Relaxed structures: BeLu2P2S

In BeLu2P2S, every Lu atom was replaced by Ga, Y or In. Each began in the structure of BeLu2P2S, and the atoms and the lattice relaxed within its symmetry.

BeGa2P2S (P-6m2), unstable to distortion according to a learned potential, relaxed in PBE (VASP):
{"group": "P-6m2", "cell": {"a": 3.785, "c": 9.436}, "sites": [["Be", "1f", "2/3", "1/3", 0.5], ["Ga", "2h", "1/3", "2/3", 0.1814], ["P", "2i", "2/3", "1/3", 0.2868], ["S", "1a", 0, 0, 0]]}

BeY2P2S (P-6m2), unstable to distortion according to a learned potential, relaxed in r2SCAN (VASP):
{"group": "P-6m2", "cell": {"a": 4.123, "c": 10.207}, "sites": [["Be", "1f", "2/3", "1/3", 0.5], ["P", "2i", "2/3", "1/3", 0.3067], ["S", "1a", 0, 0, 0], ["Y", "2h", "1/3", "2/3", 0.1813]]}

BeY2P2S (P-6m2), unstable to distortion according to a learned potential, relaxed in PBE (VASP):
{"group": "P-6m2", "cell": {"a": 4.127, "c": 10.23}, "sites": [["Be", "1f", "2/3", "1/3", 0.5], ["P", "2i", "2/3", "1/3", 0.3063], ["S", "1a", 0, 0, 0], ["Y", "2h", "1/3", "2/3", 0.181]]}

BeIn2P2S (P-6m2), held on the lattice of BeLu2P2S, relaxed in r2SCAN (VASP):
{"group": "P-6m2", "cell": {"a": 4.028, "c": 10.079}, "sites": [["Be", "1f", "2/3", "1/3", 0.5], ["In", "2h", "1/3", "2/3", 0.1851], ["P", "2i", "2/3", "1/3", 0.2984], ["S", "1a", 0, 0, 0]]}

BeIn2P2S (P-6m2), held on the lattice of BeLu2P2S, relaxed in PBE (VASP):
{"group": "P-6m2", "cell": {"a": 4.045, "c": 10.11}, "sites": [["Be", "1f", "2/3", "1/3", 0.5], ["In", "2h", "1/3", "2/3", 0.1848], ["P", "2i", "2/3", "1/3", 0.2986], ["S", "1a", 0, 0, 0]]}
